Relaxed structures from a DFT study of interstitial H near the interface of SiO2 on Si(001) (model 2)

They can include metastable forms and reference structures, such as a clean host or a free molecule. Learned potentials proposed many of the starting structures, and made any amorphous part.

A periodic cell (H7O84Si167, net moment 1 μB), relaxed in r2SCAN:
258
Lattice="12.1738 0 0 0 12.1738 0 0.0833 -0.0539 29.9199" pbc="T T T"
H 12.105 8.168 0.049
Si 9.061 6.924 0.215
Si 7.022 10.73 0.526
Si 4.121 5.237 0.671
O 7.841 7.897 0.687
Si 0.946 0.4 0.811
O 8.612 5.533 0.913
H 3.472 1.279 1.042
Si 10.094 2.998 1.088
O 3.875 6.787 1.069
Si 11.157 7.738 1.092
O 2.054 11.415 1.141
Si 4.875 1.743 1.194
Si 0.041 4.1 1.213
Si 10.93 11.618 1.242
Si 7.307 8.834 1.942
O 2.973 9.086 1.884
Si 6.063 0 2.185
Si 8.74 4.566 2.234
H 7.556 1.883 2.321
Si 1.144 2.332 2.293
Si 4.749 3.737 2.367
Si 3.538 7.642 2.419
Si 9.995 1.133 2.475
Si 12.06 6.062 2.465
Si 10.987 9.64 2.46
Si 2.495 10.547 2.455
Si 7.885 0.804 3.482
Si 6.74 4.277 3.544
Si 5.579 8.006 3.513
Si 9.02 9.204 3.615
Si 4.316 11.473 3.637
Si 2.963 3.003 3.678
Si 1.795 6.672 3.709
Si 10.272 5.463 3.817
Si 0.621 10.215 3.829
Si 11.678 1.816 3.892
Si 6.122 6.131 4.895
Si 3.672 1.163 4.982
Si 7.3 2.495 5.013
Si 9.632 7.358 5.04
Si 4.929 9.706 5.032
Si 8.476 11.025 4.989
Si 2.391 4.833 5.053
Si 0.053 12.102 5.137
Si 10.969 3.66 5.16
Si 1.219 8.427 5.171
Si 4.288 5.48 6.311
Si 1.894 0.559 6.428
Si 5.482 1.826 6.36
Si 9.112 3.035 6.434
Si 7.851 6.708 6.401
Si 11.494 7.89 6.432
Si 3.095 9.089 6.415
Si 6.705 10.374 6.395
Si 10.319 11.55 6.389
Si 0.614 4.271 6.488
Si 6.092 0.011 7.745
Si 4.877 3.66 7.72
Si 9.737 1.194 7.766
Si 1.246 2.398 7.775
Si 8.497 4.878 7.765
Si 12.138 6.091 7.819
Si 3.674 7.266 7.753
Si 7.279 8.537 7.762
Si 10.928 9.734 7.773
Si 2.482 10.917 7.785
Si 7.918 0.585 9.115
Si 11.582 1.777 9.123
Si 3.063 3.039 9.12
Si 6.685 4.251 9.126
Si 1.827 6.713 9.127
Si 5.463 7.92 9.13
Si 9.104 9.124 9.123
Si 0.612 10.334 9.114
Si 4.291 11.569 9.129
Si 10.315 5.463 9.156
Si 3.665 1.204 10.497
Si 7.286 2.391 10.469
Si 10.94 3.6 10.466
Si 2.436 4.873 10.462
Si 6.097 6.102 10.476
Si 9.723 7.32 10.491
Si 1.219 8.537 10.508
Si 4.868 9.755 10.497
Si 8.524 10.947 10.494
Si 12.192 12.133 10.515
Si 9.114 2.961 11.818
Si 0.596 4.249 11.793
Si 4.271 5.484 11.817
Si 6.694 10.367 11.848
Si 1.856 0.565 11.879
Si 5.482 1.793 11.87
Si 7.908 6.731 11.854
Si 11.54 7.939 11.857
Si 3.039 9.186 11.869
Si 10.36 11.503 11.875
Si 1.245 2.44 13.143
Si 8.498 4.826 13.095
Si 12.119 6.07 13.133
Si 3.683 7.335 13.143
Si 9.708 1.135 13.214
Si 4.9 3.659 13.177
Si 7.349 8.599 13.225
Si 10.976 9.721 13.327
Si 6.032 12.127 13.267
Si 2.428 10.944 13.353
Si 1.798 6.736 14.382
Si 11.595 1.793 14.455
Si 3.079 3.037 14.502
Si 6.738 4.267 14.53
Si 10.268 5.426 14.469
Si 5.514 7.957 14.514
Si 7.867 0.517 14.602
Si 9.133 9.163 14.71
Si 0.596 10.345 14.77
Si 4.265 11.499 14.753
Si 2.538 4.979 15.695
Si 10.967 3.599 15.781
Si 6.349 6.2 15.819
Si 7.396 2.444 15.855
Si 9.399 7.111 15.877
Si 12.145 0.142 16.022
Si 3.663 1.281 15.963
Si 1.156 8.346 15.976
Si 4.857 9.566 16.119
Si 8.485 10.982 16.162
O 7.864 6.652 16.44
Si 0.606 4.48 16.954
Si 4.218 6.028 17.035
Si 11.484 7.286 17.134
Si 5.562 1.984 17.2
Si 9.347 2.602 17.19
Si 10.096 0.273 17.256
Si 1.792 0.905 17.345
Si 3.208 8.22 17.293
Si 6.746 9.95 17.547
O 12.121 5.851 17.607
O 5.306 3.324 18.089
O 6.029 0.842 18.249
H 2.159 11.947 18.233
Si 1.451 2.991 18.512
O 11.335 8.088 18.533
O 9.132 3.374 18.649
Si 4.259 4.395 18.704
O 2.999 8.528 18.898
O 2.88 3.6 19.042
Si 6.019 11.602 19.019
O 9.887 10.16 19.188
O 8.833 7.834 19.424
Si 7.279 8.381 19.352
Si 10.477 11.651 19.413
O 6.251 7.112 19.495
Si 10.237 8.639 19.558
O 4.523 11.372 19.612
O 0.462 2.905 19.794
O 12.049 11.669 19.864
O 4.867 4.929 20.105
Si 8.896 3.209 20.248
O 7.055 11.694 20.268
O 7.881 1.982 20.502
Si 2.938 8.331 20.507
H 7.059 9.194 20.57
O 9.637 0.071 20.669
Si 5.375 6.359 20.656
O 2.32 0.028 20.795
O 1.44 7.912 20.947
Si 8.106 0.472 21.034
O 10.303 2.881 20.968
O 8.24 4.504 20.976
O 4.07 7.266 20.999
O 10.966 8.653 20.99
Si 3.65 11.276 20.966
Si 11.887 2.735 21.207
O 3.245 9.74 21.219
Si 0.746 12.09 21.177
Si 12.194 7.898 21.728
O 0.153 1.291 21.782
O 11.72 6.357 21.797
O 6.309 5.999 21.939
O 4.553 11.739 22.215
O 0.131 3.834 22.297
Si 7.342 4.794 22.309
O 0.663 10.951 22.295
H 7.918 0.358 22.482
O 6.592 3.42 22.757
Si 12.018 5.274 22.945
O 0.112 8.61 23.191
O 8.256 5.233 23.579
Si 12.224 10.19 23.564
O 1.163 5.778 23.709
Si 4.597 0.015 23.76
O 4.966 1.58 23.755
O 10.716 10.743 23.783
O 10.825 5.294 24.018
Si 6.117 2.642 24.1
O 3.14 11.915 24.412
Si 9.431 4.789 24.611
O 5.709 11.393 24.606
O 9.547 3.174 24.72
O 7.333 1.845 24.833
O 8.209 10.642 24.753
O 6.329 8.875 24.937
O 0.966 10.481 24.874
O 3.245 5.22 25.016
O 5.62 6.347 24.956
Si 9.729 11.094 25.017
O 5.495 3.74 25.097
O 9.671 0.536 25.226
Si 1.659 5.4 25.185
Si 6.73 10.389 25.329
Si 8.839 1.913 25.439
Si 4.75 5.098 25.505
Si 2.39 10.973 25.483
O 0.984 3.973 25.604
Si 6.058 7.602 25.876
O 3.323 9.706 25.864
O 9.21 5.458 26.072
O 1.28 6.619 26.188
O 10.305 10.176 26.216
O 2.924 2.449 26.551
O 7.39 7.251 26.721
O 0.461 1.554 26.814
Si 1.389 2.907 26.763
O 4.864 7.91 26.922
O 2.155 11.746 26.88
O 8.781 2.233 27.02
O 6.675 10.536 26.961
O 4.733 5.165 27.122
H 3.637 2.649 27.169
Si 8.283 6.024 27.272
Si 3.736 8.999 27.271
O 12.02 8.501 27.49
Si 1.097 7.431 27.58
Si 11.127 9.872 27.563
Si 0.907 0.226 27.665
O 7.309 4.812 27.752
O 12.004 11.209 27.843
O 2.429 8.301 27.915
O 5.436 2.917 28.072
O 1.156 3.692 28.142
O 5.518 0.293 28.25
Si 5.777 4.509 28.152
O 4.419 10.059 28.302
Si 5.838 10.865 28.338
O 9.283 0.151 28.492
Si 8.88 1.722 28.534
O 9.151 6.588 28.524
O 0.935 6.28 28.727
O 10.001 9.784 28.752
Si 5.867 1.673 29.034
O 1.282 0.735 29.161
O 7.459 1.822 29.292
Si 1.328 4.789 29.294
O 9.886 2.643 29.399
O 5.506 5.121 29.615
Si 9.394 11.091 29.577
O 2.899 4.719 29.744

A periodic cell (H7O84Si167, charge +1), relaxed in r2SCAN:
258
Lattice="12.1738 0 0 0 12.1738 0 0.0833 -0.0539 29.9199" pbc="T T T"
H 12.11 8.19 0.019
Si 9.052 7.007 0.215
H 8.134 11.193 0.406
O 7.865 8.046 0.627
Si 4.076 5.267 0.66
Si 6.72 10.743 0.673
Si 1.033 0.465 0.912
H 3.504 1.363 1
O 8.535 5.666 0.962
O 3.785 6.812 1.041
Si 10.016 3.092 1.065
Si 11.164 7.766 1.073
Si 4.903 1.825 1.211
Si 0.005 4.117 1.224
O 2.14 11.471 1.177
Si 11.042 11.693 1.355
O 2.99 9.122 1.909
Si 7.256 8.831 1.962
Si 8.696 4.653 2.244
Si 5.989 0.093 2.304
Si 1.133 2.392 2.34
Si 9.855 1.197 2.407
Si 4.716 3.804 2.378
Si 3.51 7.651 2.42
Si 12.041 6.089 2.466
Si 10.971 9.644 2.459
Si 2.511 10.573 2.501
Si 5.555 7.974 3.52
Si 7.882 0.661 3.614
Si 6.716 4.293 3.551
Si 8.992 9.21 3.612
Si 2.955 3.043 3.713
Si 1.772 6.694 3.719
Si 4.276 11.52 3.724
Si 11.591 1.823 3.849
Si 10.253 5.487 3.823
Si 0.604 10.234 3.832
Si 6.104 6.13 4.928
Si 3.626 1.2 5.036
Si 7.287 2.483 4.986
Si 9.616 7.376 5.047
Si 4.921 9.703 5.04
Si 8.464 11.011 5.016
Si 2.369 4.865 5.077
Si 12.181 12.126 5.123
Si 10.938 3.669 5.151
Si 1.195 8.447 5.181
Si 4.267 5.493 6.337
Si 1.837 0.589 6.443
Si 5.469 1.845 6.367
Si 9.084 3.046 6.428
Si 7.839 6.721 6.416
Si 11.474 7.905 6.444
Si 3.077 9.102 6.42
Si 6.687 10.367 6.415
Si 10.304 11.555 6.407
Si 0.584 4.279 6.489
Si 6.073 0.021 7.748
Si 4.862 3.671 7.736
Si 9.712 1.208 7.769
Si 1.21 2.419 7.795
Si 8.479 4.886 7.772
Si 12.113 6.099 7.823
Si 3.654 7.284 7.768
Si 7.263 8.543 7.783
Si 10.911 9.745 7.79
Si 2.452 10.936 7.781
Si 7.898 0.595 9.121
Si 11.551 1.791 9.137
Si 3.042 3.047 9.127
Si 6.669 4.264 9.138
Si 1.805 6.721 9.132
Si 5.445 7.931 9.144
Si 9.089 9.132 9.14
Si 0.596 10.343 9.125
Si 4.266 11.584 9.127
Si 10.296 5.47 9.165
Si 3.646 1.214 10.502
Si 7.268 2.401 10.476
Si 10.918 3.612 10.481
Si 2.42 4.883 10.469
Si 6.08 6.112 10.487
Si 9.707 7.326 10.502
Si 1.201 8.544 10.515
Si 4.848 9.77 10.499
Si 8.506 10.959 10.503
Si 12.172 12.145 10.522
Si 9.094 2.97 11.829
Si 0.581 4.258 11.801
Si 4.254 5.492 11.825
Si 1.839 0.574 11.884
Si 5.464 1.803 11.876
Si 7.892 6.739 11.863
Si 11.525 7.946 11.866
Si 3.023 9.194 11.873
Si 6.675 10.379 11.851
Si 10.343 11.512 11.883
Si 1.233 2.45 13.15
Si 8.48 4.834 13.105
Si 12.106 6.078 13.142
Si 3.67 7.344 13.148
Si 9.694 1.144 13.223
Si 4.885 3.668 13.185
Si 7.332 8.61 13.227
Si 10.962 9.729 13.333
Si 6.015 12.137 13.271
Si 2.412 10.953 13.356
Si 1.788 6.743 14.388
Si 11.584 1.801 14.459
Si 3.065 3.047 14.511
Si 6.722 4.274 14.54
Si 10.254 5.432 14.475
Si 5.501 7.965 14.518
Si 7.852 0.524 14.606
Si 9.118 9.169 14.711
Si 0.584 10.352 14.773
Si 4.25 11.51 14.757
Si 2.526 4.988 15.705
Si 10.959 3.606 15.787
Si 6.336 6.21 15.826
Si 7.382 2.449 15.861
Si 9.385 7.118 15.88
Si 12.138 0.149 16.023
Si 3.654 1.292 15.97
Si 1.148 8.355 15.978
Si 4.843 9.578 16.12
Si 8.469 10.986 16.161
O 7.851 6.661 16.446
Si 0.593 4.492 16.966
Si 4.208 6.038 17.044
Si 11.475 7.297 17.129
Si 10.086 0.273 17.246
Si 5.552 1.992 17.212
Si 9.339 2.602 17.187
Si 3.2 8.232 17.297
Si 1.782 0.915 17.351
Si 6.731 9.96 17.548
O 12.105 5.863 17.615
O 5.301 3.335 18.096
H 2.156 11.957 18.236
O 6.014 0.852 18.267
Si 1.445 3.002 18.522
O 11.33 8.117 18.518
O 9.13 3.37 18.649
Si 4.253 4.405 18.713
O 3.004 8.551 18.905
O 2.874 3.61 19.05
Si 6.024 11.611 19.032
O 9.871 10.167 19.218
Si 7.272 8.386 19.342
O 8.825 7.833 19.402
Si 10.476 11.657 19.399
O 6.245 7.116 19.493
Si 10.225 8.64 19.549
O 4.545 11.381 19.665
O 0.468 2.912 19.817
O 12.055 11.671 19.837
O 4.861 4.937 20.117
Si 8.896 3.216 20.246
O 7.077 11.699 20.269
O 7.878 1.995 20.521
Si 2.941 8.342 20.509
H 7.065 9.194 20.567
O 9.659 0.102 20.659
Si 5.374 6.369 20.657
O 2.326 0.045 20.793
O 1.441 7.913 20.942
Si 8.125 0.481 21.03
O 10.3 2.894 20.977
O 8.244 4.52 20.965
O 4.072 7.28 21.008
O 10.95 8.614 20.985
Si 3.645 11.284 20.995
Si 0.749 12.092 21.148
Si 11.88 2.725 21.216
O 3.235 9.747 21.238
Si 12.193 7.876 21.709
O 0.137 1.272 21.78
O 11.75 6.328 21.802
O 6.314 6.013 21.943
O 0.117 3.799 22.338
Si 7.352 4.809 22.296
O 0.684 10.932 22.252
O 4.5 11.742 22.285
H 7.946 0.35 22.479
O 6.593 3.434 22.743
Si 12.04 5.255 22.957
O 0.095 8.598 23.176
Si 12.214 10.183 23.503
O 8.28 5.236 23.569
O 1.212 5.727 23.702
O 10.704 10.77 23.688
Si 4.582 0.037 23.818
O 4.959 1.604 23.802
Si 6.16 2.635 24.081
O 10.862 5.322 24.052
O 3.142 11.943 24.53
Si 9.453 4.81 24.606
O 7.391 1.8 24.747
O 9.584 3.193 24.708
O 5.713 11.426 24.656
O 0.94 10.475 24.835
O 8.229 10.681 24.829
O 3.361 5.124 24.916
Si 9.761 11.128 24.945
O 5.692 6.36 24.969
O 6.354 8.92 24.968
O 5.637 3.735 25.139
Si 1.782 5.309 25.132
O 9.741 0.557 25.22
Si 8.87 1.923 25.396
Si 6.736 10.433 25.384
Si 4.846 5.083 25.486
Si 2.359 10.916 25.486
O 1.132 3.877 25.573
O 3.284 9.639 25.849
Si 6.11 7.625 25.881
O 9.222 5.463 26.078
O 10.445 10.173 26.087
O 1.452 6.502 26.184
O 7.451 7.3 26.72
O 0.473 1.51 26.828
O 2.925 2.263 26.776
Si 1.425 2.861 26.799
O 4.913 7.909 26.931
O 2.027 11.56 26.944
O 8.739 2.256 26.974
O 6.666 10.581 27.019
O 4.743 5.144 27.103
H 3.693 2.687 27.175
Si 8.317 6.057 27.28
O 12.153 8.44 27.331
Si 3.755 8.968 27.259
Si 11.208 9.721 27.395
Si 1.207 7.33 27.543
Si 0.925 0.234 27.721
O 7.324 4.877 27.791
O 2.492 8.224 27.939
O 11.877 11.236 27.984
O 5.533 2.938 28.102
O 1.085 3.685 28.128
Si 5.793 4.543 28.167
O 5.412 0.317 28.276
O 4.373 10.069 28.276
O 9.595 0.293 28.4
Si 5.772 10.899 28.368
Si 8.918 1.776 28.487
O 9.191 6.626 28.529
O 10.151 9.781 28.645
O 0.913 6.253 28.715
Si 5.898 1.664 29.047
Si 10.433 11.328 29.149
O 1.254 0.725 29.213
O 7.509 1.611 29.24
Si 1.298 4.761 29.298
O 9.801 2.802 29.362
O 5.469 5.168 29.611
O 2.877 4.694 29.718

A periodic cell (H7O84Si167, net moment 1 μB), relaxed in r2SCAN:
258
Lattice="12.1738 0 0 0 12.1738 0 0.0833 -0.0539 29.9199" pbc="T T T"
H 12.116 8.196 0.057
Si 9.087 6.958 0.216
H 7.581 1.714 0.479
Si 7.036 10.729 0.542
Si 4.074 5.23 0.643
O 7.856 7.922 0.672
Si 0.927 0.406 0.82
O 8.616 5.553 0.879
H 3.473 1.217 1.048
O 3.806 6.774 1.04
Si 10.097 3.029 1.106
Si 11.171 7.762 1.103
O 2.041 11.421 1.134
Si 4.847 1.743 1.242
Si 0.044 4.117 1.233
Si 10.919 11.627 1.265
O 2.977 9.095 1.866
Si 7.317 8.828 1.954
Si 6.132 0.033 2.209
Si 8.738 4.603 2.219
Si 1.126 2.329 2.298
Si 9.899 1.146 2.448
Si 4.705 3.761 2.365
Si 3.524 7.642 2.403
Si 2.5 10.555 2.449
Si 12.055 6.079 2.477
Si 10.988 9.652 2.479
Si 6.73 4.267 3.513
Si 5.573 7.992 3.493
Si 7.918 0.657 3.626
Si 9.024 9.189 3.629
Si 4.326 11.494 3.624
Si 2.941 2.993 3.694
Si 1.797 6.678 3.718
Si 10.261 5.47 3.816
Si 0.634 10.22 3.835
Si 11.624 1.81 3.866
Si 6.117 6.119 4.882
Si 3.669 1.16 4.987
Si 7.297 2.477 4.975
Si 4.933 9.704 5.011
Si 8.485 10.993 5.022
Si 10.953 3.659 5.15
Si 2.388 4.836 5.056
Si 9.634 7.352 5.052
Si 0.04 12.106 5.13
Si 1.218 8.431 5.179
Si 4.289 5.474 6.307
Si 1.882 0.562 6.423
Si 5.485 1.828 6.351
Si 9.099 3.027 6.42
Si 7.847 6.693 6.397
Si 11.498 7.882 6.443
Si 3.1 9.095 6.406
Si 6.698 10.354 6.402
Si 10.331 11.535 6.408
Si 0.604 4.263 6.481
Si 6.095 0.007 7.739
Si 4.878 3.656 7.721
Si 3.678 7.268 7.747
Si 9.732 1.192 7.759
Si 1.241 2.396 7.775
Si 8.493 4.866 7.761
Si 12.141 6.082 7.82
Si 7.274 8.523 7.763
Si 10.937 9.726 7.784
Si 2.478 10.919 7.779
Si 7.919 0.576 9.112
Si 11.576 1.774 9.12
Si 3.063 3.033 9.118
Si 6.684 4.243 9.13
Si 1.833 6.709 9.125
Si 5.463 7.912 9.135
Si 9.104 9.113 9.122
Si 0.619 10.329 9.119
Si 4.29 11.569 9.123
Si 10.313 5.453 9.152
Si 3.665 1.2 10.493
Si 7.287 2.382 10.467
Si 10.939 3.594 10.467
Si 2.442 4.87 10.46
Si 6.096 6.094 10.478
Si 9.723 7.31 10.49
Si 1.226 8.53 10.509
Si 4.872 9.753 10.491
Si 8.526 10.939 10.493
Si 12.192 12.13 10.514
Si 9.115 2.954 11.817
Si 0.6 4.244 11.789
Si 4.274 5.476 11.82
Si 6.697 10.362 11.847
Si 1.858 0.558 11.875
Si 5.483 1.786 11.869
Si 7.909 6.724 11.855
Si 11.544 7.932 11.854
Si 3.046 9.18 11.866
Si 10.361 11.496 11.874
Si 1.251 2.435 13.139
Si 8.499 4.819 13.096
Si 12.123 6.064 13.131
Si 3.689 7.33 13.144
Si 9.71 1.129 13.213
Si 4.905 3.652 13.181
Si 7.351 8.594 13.225
Si 10.98 9.713 13.324
Si 2.432 10.937 13.35
Si 6.034 12.121 13.268
Si 11.6 1.788 14.449
Si 1.802 6.732 14.381
Si 3.083 3.031 14.502
Si 6.741 4.261 14.535
Si 10.27 5.422 14.467
Si 5.517 7.951 14.517
Si 7.87 0.513 14.604
Si 9.139 9.155 14.708
Si 0.601 10.337 14.766
Si 4.268 11.492 14.754
Si 2.544 4.974 15.692
Si 10.972 3.594 15.776
Si 6.354 6.196 15.822
Si 7.401 2.439 15.861
Si 9.403 7.104 15.879
Si 12.154 0.136 16.015
Si 3.671 1.275 15.962
Si 1.157 8.34 15.976
Si 4.857 9.561 16.122
Si 8.492 10.977 16.158
O 7.868 6.647 16.447
Si 0.611 4.476 16.946
Si 4.221 6.023 17.035
Si 11.487 7.278 17.137
Si 10.106 0.269 17.247
Si 5.564 1.981 17.203
Si 9.358 2.595 17.188
Si 1.8 0.9 17.341
Si 3.206 8.211 17.295
Si 6.751 9.949 17.543
O 12.127 5.843 17.608
O 5.304 3.318 18.096
H 2.165 11.947 18.237
O 6.026 0.843 18.262
Si 1.457 2.987 18.501
O 11.337 8.069 18.544
O 9.155 3.363 18.655
Si 4.258 4.392 18.706
O 2.983 8.511 18.905
Si 6.029 11.598 19.019
O 2.877 3.601 19.051
O 9.9 10.158 19.183
O 8.83 7.839 19.434
Si 7.276 8.387 19.35
Si 10.491 11.65 19.402
O 6.249 7.115 19.498
Si 10.238 8.637 19.558
O 4.536 11.356 19.622
O 0.454 2.895 19.777
O 12.062 11.665 19.866
O 4.871 4.927 20.11
Si 8.912 3.209 20.25
O 7.066 11.695 20.27
O 7.896 1.984 20.516
Si 2.93 8.319 20.511
H 7.052 9.196 20.572
O 9.654 0.073 20.661
Si 5.375 6.359 20.654
O 2.333 0.027 20.804
Si 8.123 0.468 21.028
O 10.313 2.896 20.994
O 8.248 4.507 20.969
O 4.067 7.26 21.007
O 1.435 7.903 20.974
O 10.962 8.658 20.995
Si 3.655 11.262 20.967
Si 11.901 2.739 21.199
O 3.235 9.731 21.221
Si 0.756 12.094 21.176
Si 12.183 7.904 21.74
O 0.166 1.296 21.782
O 11.701 6.366 21.825
O 6.315 6.004 21.941
O 4.555 11.71 22.227
O 0.171 3.843 22.278
Si 7.346 4.795 22.295
O 0.668 10.962 22.303
H 7.941 0.349 22.478
O 6.58 3.425 22.735
Si 12.029 5.266 22.946
O 0.089 8.626 23.203
O 8.261 5.205 23.579
Si 12.222 10.207 23.569
O 4.939 1.587 23.731
O 1.165 5.787 23.719
Si 4.587 0.016 23.759
O 10.724 10.793 23.8
O 10.839 5.235 24.024
Si 6.095 2.644 24.065
O 3.134 11.927 24.423
Si 9.431 4.793 24.626
O 5.705 11.425 24.629
O 8.206 10.651 24.73
O 7.306 1.839 24.801
O 9.522 3.182 24.829
O 6.308 8.897 24.923
O 0.965 10.483 24.883
O 3.274 5.262 25.012
O 5.68 6.346 24.986
Si 9.72 11.102 25.027
O 5.481 3.736 25.077
Si 1.683 5.412 25.185
O 9.636 0.541 25.298
Si 6.73 10.405 25.32
Si 8.778 1.905 25.462
Si 4.777 5.11 25.498
Si 2.389 10.974 25.488
O 1.053 3.963 25.594
Si 6.077 7.632 25.881
O 3.333 9.711 25.861
O 9.222 5.522 26.061
O 1.298 6.614 26.205
O 10.284 10.164 26.216
O 7.422 7.333 26.726
O 0.459 1.548 26.806
O 2.896 2.399 26.771
Si 1.36 2.916 26.799
O 4.87 7.909 26.924
O 2.154 11.736 26.893
O 6.707 10.531 26.956
O 8.606 2.195 27.064
H 3.616 2.953 27.083
O 4.736 5.116 27.12
Si 8.32 6.106 27.269
Si 3.747 9.01 27.269
O 12.032 8.511 27.476
Si 1.107 7.444 27.587
Si 11.126 9.87 27.556
Si 0.906 0.224 27.669
O 7.337 4.903 27.76
O 11.986 11.22 27.825
O 2.441 8.317 27.917
O 5.617 2.928 28.066
O 1.007 3.739 28.129
O 5.612 0.299 28.235
Si 5.823 4.547 28.159
O 4.443 10.079 28.286
Si 5.883 10.845 28.343
O 9.273 0.134 28.517
Si 8.968 1.701 28.525
O 9.199 6.647 28.515
O 0.936 6.311 28.745
O 10.006 9.772 28.748
Si 5.767 1.669 29.051
O 1.256 0.74 29.165
Si 1.293 4.804 29.294
O 7.496 1.822 29.442
O 9.907 2.663 29.381
O 5.492 5.121 29.618
Si 9.407 11.052 29.613
O 2.889 4.69 29.664
